Relaxed structures from a DFT study of the N vacancy at the threading screw (c-type) dislocation in AlN (P63mc)

They can include metastable forms and reference structures, such as a clean host or a free molecule. Learned potentials proposed many of the starting structures, and made any amorphous part.

The defect in the dipole's cell (Al336N335, charge +2, net moment 1 μB), relaxed in r2SCAN:
671
Lattice="17.0646 -18.8737 2.4891 20.2065 18.8737 -2.4891 0 0 9.9566" pbc="T T T"
N 26.643 11.682 -1.413
N 15.851 14.321 -1.354
N 17.379 11.669 -1.341
N 20.458 11.694 -1.21
N 23.551 11.696 -1.235
N 18.906 14.408 -1.114
N 22.004 14.407 -1.057
Al 14.229 9.877 -1.027
Al 26.672 9.884 -0.864
Al 15.801 7.215 -0.826
Al 17.355 9.874 -0.77
Al 15.805 12.521 -0.837
N 20.45 17.113 -0.811
Al 25.114 7.197 -0.727
Al 20.455 9.887 -0.654
Al 23.561 9.892 -0.685
Al 25.12 12.582 -0.675
Al 17.348 4.499 -0.554
Al 18.901 7.186 -0.645
Al 22.007 7.193 -0.611
Al 18.904 12.582 -0.632
Al 22.01 12.587 -0.578
Al 20.454 4.496 -0.455
Al 23.567 4.501 -0.494
Al 17.353 15.275 -0.531
Al 20.46 15.281 -0.401
Al 18.908 1.806 -0.224
Al 22.021 1.807 -0.206
N 4.911 4.515 -0.114
N 31.036 1.74 -0.015
Al 23.569 -0.871 0.139
Al 1.798 0.893 0.079
Al 4.896 0.89 0.082
Al 35.949 0.895 0.125
N 7.979 4.621 0.09
Al 14.125 -0.925 0.201
Al 7.939 0.932 0.243
Al 32.729 0.951 0.243
N 9.335 2.078 0.168
N 32.785 4.468 0.218
Al 26.697 -0.85 0.282
N 9.598 7.215 0.398
Al 15.771 -3.581 0.496
Al 6.452 3.601 0.474
N 11.154 9.902 0.542
N 11.068 -4.502 0.602
Al 25.083 -3.569 0.552
N 11.159 4.507 0.583
N 29.789 -4.493 0.677
Al 11.064 1.499 0.671
N 29.687 4.476 0.719
Al 12.669 -3.529 0.825
Al 7.977 6.353 0.803
N 12.709 7.207 0.756
Al 26.617 -6.307 0.9
Al 28.132 -3.674 0.943
Al 31.273 3.493 0.92
Al 9.447 3.774 0.876
N 28.187 7.185 0.903
N 14.257 9.898 0.873
Al 29.797 -1.491 1.039
N 12.876 1.96 1.036
N 26.633 9.876 1.036
N 7.978 -4.484 1.055
N 31.508 -1.973 1.09
N 14.283 4.552 1.095
N 15.818 7.208 1.074
N 17.362 9.895 1.128
N 15.81 12.593 1.057
Al 11.132 -6.284 1.182
N 9.563 -1.732 1.218
N 26.619 4.485 1.173
Al 11.116 6.302 1.163
N 25.081 7.189 1.169
N 20.45 9.896 1.247
N 23.541 9.898 1.215
N 25.09 12.598 1.227
Al 9.574 -8.99 1.329
Al 29.733 -6.314 1.271
N 4.9 -4.473 1.343
N 17.349 4.47 1.346
Al 29.776 6.278 1.305
N 18.903 7.18 1.255
N 21.995 7.184 1.291
Al 12.67 8.992 1.314
N 18.904 12.609 1.268
N 21.997 12.605 1.322
N 28.167 1.739 1.425
N 20.447 4.471 1.446
N 23.546 4.474 1.408
N 17.352 15.315 1.362
Al 9.567 -3.614 1.509
N 6.428 -1.771 1.523
Al 28.222 8.985 1.48
Al 14.226 11.676 1.466
N 20.449 15.308 1.497
Al 8.018 -6.297 1.554
Al 31.343 -3.746 1.618
N 34.412 -1.738 1.594
N 15.775 1.746 1.581
N 25.082 1.768 1.616
Al 12.704 3.679 1.556
Al 14.235 6.339 1.573
Al 15.789 8.998 1.617
N 3.348 -1.765 1.66
N 18.889 1.765 1.677
N 21.998 1.768 1.697
Al 28.195 3.655 1.68
Al 26.656 6.312 1.668
Al 25.104 8.99 1.729
Al 17.35 11.675 1.74
Al 26.654 11.656 1.669
Al 15.796 14.359 1.731
Al 17.335 6.291 1.814
Al 18.897 8.983 1.799
Al 22.002 8.991 1.839
Al 23.556 11.687 1.843
Al 6.47 -3.605 1.912
Al 15.773 3.602 1.915
Al 20.445 6.291 1.92
Al 23.551 6.299 1.88
Al 20.451 11.686 1.867
N 17.315 -0.932 1.995
N 20.448 -0.924 1.992
N 23.578 -0.924 2.041
N 1.79 0.931 1.979
N 4.897 0.936 1.988
N 35.936 0.939 2.021
Al 25.102 3.616 2.004
Al 18.896 14.381 1.965
Al 22.005 14.381 2.021
Al 3.361 -3.596 2.069
N 14.103 -0.978 2.12
N 7.943 0.945 2.108
Al 18.884 3.598 2.081
Al 21.993 3.602 2.107
N 26.706 -0.96 2.166
Al 7.884 -0.882 2.217
Al 10.673 -0.715 2.202
Al 14.139 0.943 2.188
N 32.725 1.017 2.156
N 18.86 -14.371 2.325
N 18.881 -3.61 2.265
N 22.002 -3.605 2.287
Al 4.896 -0.905 2.329
Al 32.885 -0.866 2.253
Al 17.319 0.908 2.34
Al 26.536 0.898 2.33
Al 20.452 17.072 2.267
N 15.727 -14.377 2.42
N 20.435 -6.289 2.444
N 15.757 -3.619 2.392
N 25.115 -3.605 2.448
Al 1.806 -0.902 2.366
Al 35.979 -0.897 2.365
Al 29.322 0.728 2.362
Al 20.433 0.91 2.381
Al 23.528 0.919 2.389
N 10.976 1.003 2.435
N 6.47 3.628 2.38
N 17.307 -11.688 2.512
N 20.423 -11.673 2.481
N 18.872 -8.987 2.52
N 17.319 -6.3 2.494
N 23.553 -6.287 2.545
N 23.524 -11.635 2.601
N 15.759 -9.007 2.634
N 21.983 -8.968 2.554
N 14.182 -11.693 2.695
N 25.105 -8.976 2.736
N 14.207 -6.342 2.693
N 12.639 -3.682 2.731
Al 15.746 -1.769 2.73
Al 18.878 -1.781 2.671
Al 21.994 -1.778 2.693
N 29.706 -1 2.741
Al 3.353 1.789 2.666
N 9.551 3.703 2.735
N 8.023 6.334 2.703
Al 20.419 -15.288 2.848
N 26.661 -6.293 2.796
N 28.201 -3.611 2.833
Al 25.105 -1.774 2.811
Al 6.434 1.791 2.768
Al 34.401 1.797 2.775
N 31.271 3.676 2.82
Al 17.312 -15.286 2.868
N 12.636 -8.998 2.891
Al 20.431 -4.474 2.92
Al 14.199 -15.289 3.04
Al 18.873 -12.591 3.029
N 11.065 -11.691 3.009
Al 17.329 -4.479 2.97
Al 23.532 -4.475 3.015
Al 9.49 1.855 3.039
Al 4.907 4.492 2.961
Al 15.768 -12.594 3.134
Al 21.969 -12.58 3.075
Al 17.33 -9.897 3.144
Al 20.426 -9.882 3.107
Al 18.881 -7.182 3.073
Al 21.976 -7.171 3.102
N 11.083 -6.303 3.083
N 11.157 6.282 3.064
Al 23.515 -9.862 3.222
N 9.532 -8.993 3.227
Al 15.788 -7.207 3.195
N 29.775 -6.274 3.168
Al 14.243 -4.539 3.178
Al 7.975 4.527 3.221
N 29.732 6.297 3.206
N 12.706 8.976 3.215
Al 14.223 -9.897 3.327
Al 25.073 -7.185 3.281
Al 26.608 -4.499 3.287
Al 12.728 -1.959 3.317
Al 28.154 -1.814 3.263
Al 32.885 4.54 3.262
Al 12.656 -12.6 3.385
N 9.424 -3.721 3.379
Al 31.376 1.98 3.427
N 28.19 8.99 3.381
N 14.259 11.671 3.363
Al 26.63 -9.875 3.473
Al 12.678 -7.203 3.48
N 7.956 -6.329 3.455
N 31.325 -3.565 3.488
N 12.67 3.525 3.453
N 28.075 3.73 3.534
N 14.249 6.273 3.467
Al 9.562 7.193 3.469
N 15.808 8.976 3.515
Al 11.12 -9.898 3.632
Al 28.18 -7.19 3.589
N 26.607 6.334 3.567
N 25.079 8.998 3.63
Al 11.118 9.881 3.622
N 17.369 11.674 3.636
N 26.633 11.673 3.571
N 15.827 14.36 3.62
Al 11.101 -4.512 3.666
Al 11.072 4.496 3.681
N 17.351 6.267 3.712
N 18.908 8.974 3.698
N 21.997 8.986 3.741
N 23.546 11.703 3.744
Al 9.567 -7.206 3.842
Al 29.719 -4.509 3.765
N 6.427 -3.573 3.822
N 10.965 -1.371 3.799
N 15.789 3.562 3.805
Al 29.755 4.527 3.802
N 20.448 6.272 3.82
N 23.537 6.279 3.782
Al 12.66 7.185 3.846
N 20.453 11.695 3.769
N 29.615 1.383 3.938
N 25.079 3.578 3.911
N 18.901 14.404 3.869
N 22.003 14.41 3.923
N 3.337 -3.568 3.969
N 18.891 3.571 3.98
N 21.989 3.572 4.007
Al 28.216 7.212 3.974
Al 14.224 9.87 3.952
N 7.903 -0.864 4.065
N 32.832 -0.845 4.129
N 14.128 0.866 4.102
Al 14.197 4.482 4.148
Al 26.661 9.883 4.119
Al 15.792 12.545 4.117
Al 7.968 -4.59 4.171
Al 9.287 -2.051 4.203
Al 31.246 -1.813 4.222
N 4.879 -0.872 4.228
N 17.316 0.876 4.233
N 26.563 0.867 4.185
Al 15.776 7.183 4.151
Al 17.343 9.871 4.203
N 20.452 17.111 4.167
N 1.792 -0.873 4.265
N 35.957 -0.87 4.258
N 20.436 0.881 4.28
N 23.53 0.882 4.288
Al 12.455 1.76 4.253
Al 26.605 4.608 4.285
Al 18.887 7.183 4.331
Al 25.088 7.227 4.254
Al 20.447 9.888 4.324
Al 23.551 9.902 4.295
Al 18.898 12.579 4.345
Al 25.117 12.587 4.304
Al 4.902 -4.499 4.421
Al 27.949 2.068 4.359
Al 17.315 4.49 4.421
Al 21.993 7.197 4.368
Al 22.006 12.591 4.401
Al 17.342 15.27 4.438
Al 20.433 4.497 4.522
Al 23.535 4.51 4.486
N 15.812 -1.824 4.626
N 18.905 -1.808 4.57
N 22.022 -1.805 4.593
N 3.379 1.816 4.567
Al 15.709 1.8 4.6
Al 20.457 15.281 4.575
N 20.422 -15.255 4.748
Al 3.349 -1.803 4.745
Al 6.433 -1.804 4.659
N 25.169 -1.798 4.713
Al 34.385 -1.802 4.656
N 6.516 1.815 4.669
Al 18.864 1.806 4.747
Al 25.06 1.828 4.744
N 34.458 1.841 4.663
N 17.305 -15.253 4.767
N 20.452 -4.492 4.821
Al 21.976 1.813 4.782
N 14.185 -15.24 4.933
N 18.875 -12.572 4.929
N 17.338 -4.506 4.87
N 23.577 -4.487 4.917
N 9.698 1.862 4.896
N 4.938 4.506 4.864
N 15.757 -12.57 5.033
N 21.986 -12.562 4.976
N 17.329 -9.893 5.044
N 20.438 -9.876 5.008
N 18.889 -7.19 4.973
N 22.002 -7.177 5.003
N 23.546 -9.864 5.121
N 15.789 -7.228 5.094
N 14.27 -4.615 5.074
Al 17.352 -0.883 5.067
Al 20.448 -0.882 5.069
Al 23.556 -0.875 5.113
Al 1.825 0.892 5.058
Al 4.936 0.886 5.072
Al 36.008 0.897 5.091
N 8.057 4.521 5.112
Al 17.315 -17.08 5.169
N 14.207 -9.881 5.226
N 25.116 -7.186 5.18
N 26.692 -4.496 5.182
N 12.915 -2.075 5.15
N 28.357 -1.773 5.159
Al 14.309 -0.928 5.226
Al 8.129 0.926 5.173
N 31.58 2.084 5.245
N 32.898 4.613 5.16
N 12.643 -12.544 5.275
Al 18.891 -3.577 5.344
Al 26.674 -0.844 5.286
Al 32.989 0.959 5.303
Al 18.874 -14.388 5.403
N 26.666 -9.881 5.372
N 12.648 -7.207 5.382
Al 21.993 -3.573 5.367
N 9.611 7.201 5.367
Al 15.772 -14.384 5.5
N 11.088 -9.89 5.532
N 28.227 -7.196 5.488
Al 20.435 -6.273 5.522
Al 15.794 -3.596 5.458
Al 25.095 -3.569 5.533
Al 6.478 3.585 5.469
N 11.155 9.89 5.521
Al 17.332 -11.692 5.59
Al 20.426 -11.682 5.559
Al 18.883 -8.983 5.597
Al 21.976 -8.971 5.634
Al 17.34 -6.286 5.568
Al 23.536 -6.274 5.624
N 11.088 -4.501 5.566
N 11.18 4.503 5.575
Al 23.513 -11.665 5.689
Al 15.794 -9.003 5.713
N 9.536 -7.2 5.743
N 29.789 -4.517 5.655
Al 11.184 -1.5 5.651
N 29.745 4.51 5.695
N 12.705 7.191 5.743
Al 14.231 -11.674 5.768
Al 25.079 -8.983 5.814
Al 14.268 -6.348 5.786
Al 29.888 1.453 5.771
Al 9.579 3.529 5.799
Al 8.017 6.297 5.774
Al 26.633 -6.293 5.872
Al 12.8 -3.771 5.86
Al 28.188 -3.596 5.91
N 28.189 7.206 5.876
N 14.257 9.88 5.851
Al 12.678 -8.993 5.968
N 9.372 -1.957 6.015
Al 31.449 3.764 5.972
N 14.27 4.483 6.031
N 15.811 7.185 6.047
N 26.644 9.901 6.019
N 15.826 12.542 6.017
Al 11.124 -11.674 6.094
Al 11.129 -6.299 6.147
N 7.963 -4.548 6.076
N 31.314 -1.842 6.133
N 17.365 9.875 6.102
N 12.684 1.733 6.196
N 28.1 1.941 6.18
N 26.624 4.545 6.186
Al 11.112 6.281 6.154
N 18.905 7.176 6.232
N 25.083 7.209 6.155
N 20.452 9.895 6.225
N 23.543 9.907 6.195
N 18.906 12.603 6.248
N 25.101 12.61 6.204
Al 9.574 -8.987 6.304
Al 29.732 -6.311 6.255
N 4.897 -4.465 6.322
N 17.349 4.473 6.324
Al 29.782 6.312 6.275
N 21.997 7.186 6.269
Al 12.67 8.979 6.293
N 22.001 12.609 6.301
N 20.452 4.471 6.424
N 23.55 4.476 6.385
Al 14.228 11.655 6.437
N 17.347 15.31 6.353
Al 9.543 -3.676 6.537
Al 31.301 -3.66 6.512
Al 29.707 -1.074 6.506
N 15.822 1.773 6.504
Al 12.681 3.613 6.485
Al 14.229 6.293 6.526
Al 28.229 9.002 6.459
N 20.457 15.309 6.475
Al 8.011 -6.336 6.557
N 3.36 -1.761 6.646
N 34.401 -1.768 6.553
N 6.474 -1.742 6.556
N 18.905 1.769 6.649
N 25.138 1.765 6.639
Al 15.787 8.979 6.59
Al 26.676 11.691 6.648
N 22.016 1.77 6.682
Al 28.208 3.691 6.653
Al 26.661 6.348 6.667
Al 25.11 9.009 6.712
Al 17.363 11.646 6.717
Al 15.844 14.257 6.706
Al 17.337 6.29 6.791
Al 18.902 8.976 6.777
Al 22.006 8.993 6.818
Al 20.457 11.685 6.846
Al 23.565 11.696 6.821
Al 6.474 -3.599 6.892
Al 15.779 3.606 6.892
Al 20.449 6.29 6.898
Al 23.556 6.303 6.858
Al 18.909 14.375 6.944
N 17.354 -0.931 6.974
N 20.459 -0.922 6.971
N 23.567 -0.923 7.011
N 1.816 0.932 6.959
N 4.941 0.938 6.967
N 35.982 0.939 6.993
Al 25.116 3.624 6.982
Al 22.017 14.384 6.998
N 17.332 -17.053 7.066
Al 3.363 -3.592 7.052
N 14.306 -0.942 7.091
N 32.953 0.917 7.149
N 8.151 0.983 7.094
Al 18.891 3.6 7.056
Al 22.002 3.604 7.09
N 18.892 -3.609 7.245
Al 8.11 -0.94 7.163
N 26.673 -0.908 7.171
Al 32.861 -0.905 7.184
Al 11.579 0.713 7.182
Al 14.367 0.884 7.199
Al 20.479 17.076 7.243
N 18.88 -14.37 7.304
N 22.004 -3.604 7.267
Al 1.814 -0.901 7.344
Al 4.93 -0.902 7.312
Al 35.972 -0.898 7.322
N 30.05 0.501 7.341
Al 17.356 0.91 7.314
Al 26.766 1.002 7.29
N 15.765 -14.36 7.399
N 20.441 -6.292 7.423
N 15.778 -3.622 7.364
N 25.116 -3.596 7.431
N 11.273 -1.003 7.416
Al 20.452 0.912 7.359
Al 23.571 0.92 7.364
N 6.492 3.625 7.364
N 17.322 -11.681 7.491
N 20.437 -11.677 7.461
N 18.88 -8.987 7.498
N 21.992 -8.978 7.534
N 17.329 -6.301 7.47
N 23.555 -6.289 7.524
N 23.548 -11.668 7.586
N 15.772 -8.993 7.614
Al 3.378 1.789 7.641
N 14.215 -11.647 7.67
N 25.106 -8.989 7.713
N 14.224 -6.327 7.687
N 12.696 -3.699 7.719
Al 18.898 -1.78 7.654
Al 21.998 -1.776 7.673
Al 6.506 1.774 7.703
N 9.609 3.685 7.705
N 8.037 6.345 7.666
Al 17.334 -15.284 7.849
Al 20.437 -15.289 7.826
N 26.655 -6.318 7.769
N 28.192 -3.684 7.806
Al 15.816 -1.786 7.752
Al 25.087 -1.753 7.782
Al 34.451 1.778 7.792
N 31.296 3.562 7.829
N 12.644 -8.983 7.869
Al 17.341 -4.484 7.945
Al 20.437 -4.477 7.899
Al 4.918 4.485 7.943
Al 14.237 -15.263 8.006
Al 18.884 -12.59 8.008
N 11.087 -11.663 7.998
N 11.088 -6.277 8.049
Al 23.532 -4.474 7.991
Al 12.758 -1.853 8.024
Al 31.319 1.656 8.043
Al 15.783 -12.58 8.11
Al 21.982 -12.59 8.057
Al 17.338 -9.892 8.124
Al 20.432 -9.886 8.086
Al 18.886 -7.184 8.052
Al 21.98 -7.177 8.081
Al 28.04 -1.894 8.149
N 11.161 6.305 8.055
Al 23.524 -9.883 8.199
N 9.537 -8.97 8.206
Al 15.8 -7.2 8.183
N 29.777 -6.293 8.157
Al 14.272 -4.523 8.205
Al 26.591 -4.531 8.249
Al 8.004 4.541 8.151
N 29.737 6.252 8.176
N 12.709 8.991 8.193
Al 14.237 -9.871 8.31
Al 25.069 -7.2 8.257
Al 9.522 1.96 8.291
Al 32.882 4.463 8.283
N 14.264 11.678 8.338
Al 12.706 -12.529 8.376
Al 26.631 -9.891 8.45
N 31.369 -3.662 8.418
N 9.575 -3.522 8.435
N 12.825 3.724 8.355
N 14.29 6.33 8.427
N 28.196 8.972 8.359
Al 12.682 -7.189 8.454
N 7.996 -6.269 8.452
Al 9.565 7.2 8.452
N 15.82 8.995 8.491
Al 11.125 -9.875 8.614
Al 28.177 -7.202 8.567
N 28.209 3.507 8.559
Al 11.146 4.511 8.64
N 26.648 6.272 8.562
N 25.095 8.982 8.609
Al 11.118 9.885 8.6
Al 11.172 -4.494 8.664
Al 29.724 -4.524 8.725
N 17.365 6.277 8.694
N 18.916 8.974 8.678
N 22.004 8.982 8.719
Al 9.584 -7.184 8.833
N 6.457 -3.557 8.783
N 11.285 1.375 8.776
N 15.823 3.576 8.802
Al 29.814 4.473 8.779
N 20.46 6.271 8.798
N 23.551 6.271 8.757
Al 12.678 7.202 8.812
N 3.354 -3.566 8.95
N 25.109 3.567 8.875
N 14.349 0.868 9.046
N 18.915 3.571 8.956
N 22.013 3.57 8.988
Al 28.234 7.189 8.963
Al 8.048 -4.482 9.129
N 8.118 -0.86 9.078
N 32.95 -0.857 9.074
Al 14.281 4.59 9.147
Al 9.784 -1.761 9.234
N 1.816 -0.872 9.242
N 4.934 -0.87 9.204
N 35.998 -0.86 9.224
N 17.377 0.876 9.214
N 26.785 0.89 9.203
Al 12.963 2.053 9.181
Al 26.683 4.503 9.244
Al 31.757 -2.132 9.292
N 20.472 0.88 9.257
N 23.596 0.877 9.259
Al 4.931 -4.486 9.397
N 3.345 1.817 9.54
Al 28.354 1.851 9.5
Al 6.537 -1.796 9.575
N 18.889 -1.806 9.556
N 22.028 -1.8 9.576
N 6.438 1.831 9.599
Al 15.82 1.806 9.641
N 17.317 -15.256 9.749
N 20.435 -15.255 9.726
Al 3.384 -1.799 9.715
N 15.741 -1.809 9.654
N 25.181 -1.791 9.686
Al 34.476 -1.787 9.651
Al 25.161 1.819 9.67
N 34.337 1.806 9.698
N 17.316 -4.498 9.849
N 20.444 -4.489 9.8
N 14.199 -15.264 9.909
N 18.875 -12.57 9.908
N 23.569 -4.486 9.892
N 12.557 -1.859 9.881
N 15.756 -12.573 10.01
N 21.99 -12.566 9.957
N 17.32 -9.886 10.024
N 20.435 -9.876 9.987
N 18.879 -7.186 9.953
N 21.996 -7.176 9.981
N 28.322 -1.842 10.002
Al 20.446 -0.882 10.049
Al 17.333 -17.084 10.15
N 23.544 -9.865 10.097
N 15.764 -7.203 10.08
N 14.193 -4.519 10.096
Al 17.322 -0.881 10.057
N 14.198 -9.89 10.21
N 25.107 -7.192 10.157
N 26.661 -4.521 10.151
N 12.641 -12.595 10.278
Al 18.879 -3.576 10.322
Al 21.987 -3.572 10.345
Al 18.88 -14.388 10.381
N 26.665 -9.877 10.351
N 12.634 -7.202 10.353
Al 15.772 -14.388 10.473
Al 20.427 -11.683 10.537
N 11.086 -9.901 10.512
N 28.221 -7.191 10.467
Al 20.429 -6.272 10.5
Al 17.328 -11.69 10.568
Al 18.878 -8.981 10.576
Al 21.974 -8.97 10.611
Al 17.328 -6.279 10.551
Al 23.53 -6.274 10.602
Al 23.519 -11.665 10.658
Al 15.78 -8.992 10.693
N 9.54 -7.197 10.73
Al 14.225 -11.691 10.755
Al 25.075 -8.985 10.792
Al 14.227 -6.297 10.759
Al 12.673 -8.99 10.948
Al 11.122 -11.694 11.069
N 17.288 -17.058 12.052
